Relaxed structures from a DFT study of these cases:
- a 2-atom Ru cluster on bare β-Mo2N(001)
- a single Ru adatom on bare β-Mo2N(001)
- a 3-atom Ru cluster on bare β-Mo2N(001)
- a 4-atom Ru cluster on bare β-Mo2N(001)
- a 5-atom Ru cluster on bare β-Mo2N(001)
- a 6-atom Ru cluster on bare β-Mo2N(001)

They can include metastable forms and reference structures, such as a clean host or a free molecule. Learned potentials proposed many of the starting structures, and made any amorphous part.

A slab (Mo64N32Ru6, net moment 1.9 μB), relaxed in r2SCAN+rVV10 with the first 48 atoms held:
102
Lattice="12.0144 0 0 0 12.0144 0 0 0 24.9" pbc="T T F"
Mo 3.004 0 2
Mo 9.011 0 2
Mo 0 3.004 2
Mo 6.007 3.004 2
Mo 3.004 6.007 2
Mo 9.011 6.007 2
Mo 0 9.011 2
Mo 6.007 9.011 2
N 4.505 1.502 2.11
N 10.513 1.502 2.11
N 1.502 4.505 2.11
N 7.509 4.505 2.11
N 4.505 7.509 2.11
N 10.513 7.509 2.11
N 1.502 10.513 2.11
N 7.509 10.513 2.11
Mo 0 0 2.221
Mo 6.007 0 2.221
Mo 3.004 3.004 2.221
Mo 9.011 3.004 2.221
Mo 0 6.007 2.221
Mo 6.007 6.007 2.221
Mo 3.004 9.011 2.221
Mo 9.011 9.011 2.221
Mo 1.502 1.502 3.975
Mo 7.509 1.502 3.975
Mo 4.505 4.505 3.975
Mo 10.513 4.505 3.975
Mo 1.502 7.509 3.975
Mo 7.509 7.509 3.975
Mo 4.505 10.513 3.975
Mo 10.513 10.513 3.975
N 3.004 0 4.085
N 9.011 0 4.085
N 0 3.004 4.085
N 6.007 3.004 4.085
N 3.004 6.007 4.085
N 9.011 6.007 4.085
N 0 9.011 4.085
N 6.007 9.011 4.085
Mo 4.505 1.502 4.196
Mo 10.513 1.502 4.196
Mo 1.502 4.505 4.196
Mo 7.509 4.505 4.196
Mo 4.505 7.509 4.196
Mo 10.513 7.509 4.196
Mo 1.502 10.513 4.196
Mo 7.509 10.513 4.196
Mo 2.974 3.033 5.877
Mo 6.047 11.971 5.901
N 1.527 1.497 6.115
N 7.509 1.497 6.096
N 4.501 4.516 6.083
N 10.505 4.504 6.081
Mo 11.962 6.03 6.129
N 1.493 7.511 6.059
N 7.511 7.502 6.06
Mo 9.021 8.997 6.135
N 4.52 10.507 6.076
N 10.518 10.509 6.062
Mo 9.006 3.016 6.197
Mo 6.11 3.104 6.241
Mo 5.999 6 6.193
Mo 3.01 9.013 6.182
Mo 0 12.006 6.175
Mo 12.001 2.992 6.254
Mo 9.03 6.045 6.293
Mo 3.071 6.084 6.26
Mo 6.02 9.001 6.293
Mo 11.973 8.967 6.287
Mo 2.908 11.894 6.266
Mo 8.979 11.979 6.281
N 3.01 3.112 7.897
N 6.07 11.956 7.938
Mo 4.588 1.574 8.005
Mo 1.524 7.462 8.039
Mo 4.505 7.491 7.987
Mo 7.524 7.533 8.039
Mo 10.511 7.516 7.976
Mo 7.509 10.522 7.967
Mo 10.45 10.51 8.043
Mo 7.476 1.633 8.146
Mo 10.544 1.571 8.084
Mo 7.441 4.44 8.081
Mo 1.454 4.479 8.061
Mo 4.638 4.508 8.13
Mo 10.62 4.451 8.09
Mo 1.553 10.548 8.095
Mo 4.381 10.48 8.109
Mo 1.301 1.405 8.174
N 11.973 6.079 8.314
N 9.037 3.048 8.373
N 6.055 6.096 8.387
N 2.981 8.924 8.372
N 9.017 8.986 8.362
N 11.908 11.907 8.358
Ru 3.124 0.185 9.597
Ru 0.287 3.018 9.727
Ru 5.693 2.791 9.843
Ru 5.662 0.22 9.924
Ru 3.045 2.739 9.862
Ru 4.29 1.437 11.487

A slab (Mo64N32Ru6, net moment 1.9 μB), relaxed in RPBE with the first 48 atoms held:
102
Lattice="12.0144 0 0 0 12.0144 0 0 0 24.9" pbc="T T F"
Mo 3.004 0 2
Mo 9.011 0 2
Mo 0 3.004 2
Mo 6.007 3.004 2
Mo 3.004 6.007 2
Mo 9.011 6.007 2
Mo 0 9.011 2
Mo 6.007 9.011 2
N 4.505 1.502 2.11
N 10.513 1.502 2.11
N 1.502 4.505 2.11
N 7.509 4.505 2.11
N 4.505 7.509 2.11
N 10.513 7.509 2.11
N 1.502 10.513 2.11
N 7.509 10.513 2.11
Mo 0 0 2.221
Mo 6.007 0 2.221
Mo 3.004 3.004 2.221
Mo 9.011 3.004 2.221
Mo 0 6.007 2.221
Mo 6.007 6.007 2.221
Mo 3.004 9.011 2.221
Mo 9.011 9.011 2.221
Mo 1.502 1.502 3.975
Mo 7.509 1.502 3.975
Mo 4.505 4.505 3.975
Mo 10.513 4.505 3.975
Mo 1.502 7.509 3.975
Mo 7.509 7.509 3.975
Mo 4.505 10.513 3.975
Mo 10.513 10.513 3.975
N 3.004 0 4.085
N 9.011 0 4.085
N 0 3.004 4.085
N 6.007 3.004 4.085
N 3.004 6.007 4.085
N 9.011 6.007 4.085
N 0 9.011 4.085
N 6.007 9.011 4.085
Mo 4.505 1.502 4.196
Mo 10.513 1.502 4.196
Mo 1.502 4.505 4.196
Mo 7.509 4.505 4.196
Mo 4.505 7.509 4.196
Mo 10.513 7.509 4.196
Mo 1.502 10.513 4.196
Mo 7.509 10.513 4.196
Mo 2.981 3.038 5.958
Mo 6.041 11.982 5.991
N 7.516 1.504 6.135
N 4.501 4.515 6.124
N 10.507 4.504 6.138
N 1.494 7.513 6.107
N 7.51 7.5 6.11
N 4.517 10.507 6.118
N 10.518 10.509 6.11
N 1.517 1.5 6.155
Mo 11.97 6.024 6.215
Mo 9.02 8.998 6.209
Mo 9.01 3.013 6.285
Mo 12.003 2.993 6.297
Mo 6.09 3.083 6.292
Mo 5.995 5.996 6.262
Mo 9.028 6.037 6.341
Mo 3.06 6.079 6.311
Mo 3.012 9.021 6.252
Mo 6.016 8.998 6.343
Mo 11.984 8.978 6.332
Mo 2.919 11.914 6.289
Mo 0.004 12.009 6.251
Mo 8.98 11.979 6.327
N 2.985 3.079 8.012
Mo 4.549 1.534 8.138
Mo 1.514 7.483 8.109
Mo 4.503 7.5 8.081
Mo 7.525 7.527 8.112
Mo 10.505 7.513 8.068
Mo 7.515 10.515 8.059
Mo 10.464 10.508 8.114
N 6.076 11.951 8.055
Mo 7.488 1.625 8.211
Mo 10.581 1.579 8.186
Mo 7.447 4.448 8.182
Mo 1.434 4.461 8.164
Mo 4.63 4.506 8.2
Mo 10.626 4.453 8.181
Mo 4.395 10.516 8.184
Mo 1.562 10.569 8.187
Mo 1.353 1.423 8.254
N 11.982 6.088 8.442
N 9.042 3.043 8.493
N 6.044 6.088 8.484
N 2.989 8.938 8.472
N 9.02 8.985 8.476
N 11.92 11.92 8.466
Ru 3.115 0.162 9.825
Ru 5.719 2.826 9.949
Ru 0.279 3.009 9.881
Ru 3.039 2.735 10.019
Ru 5.665 0.233 10.073
Ru 4.348 1.503 11.689
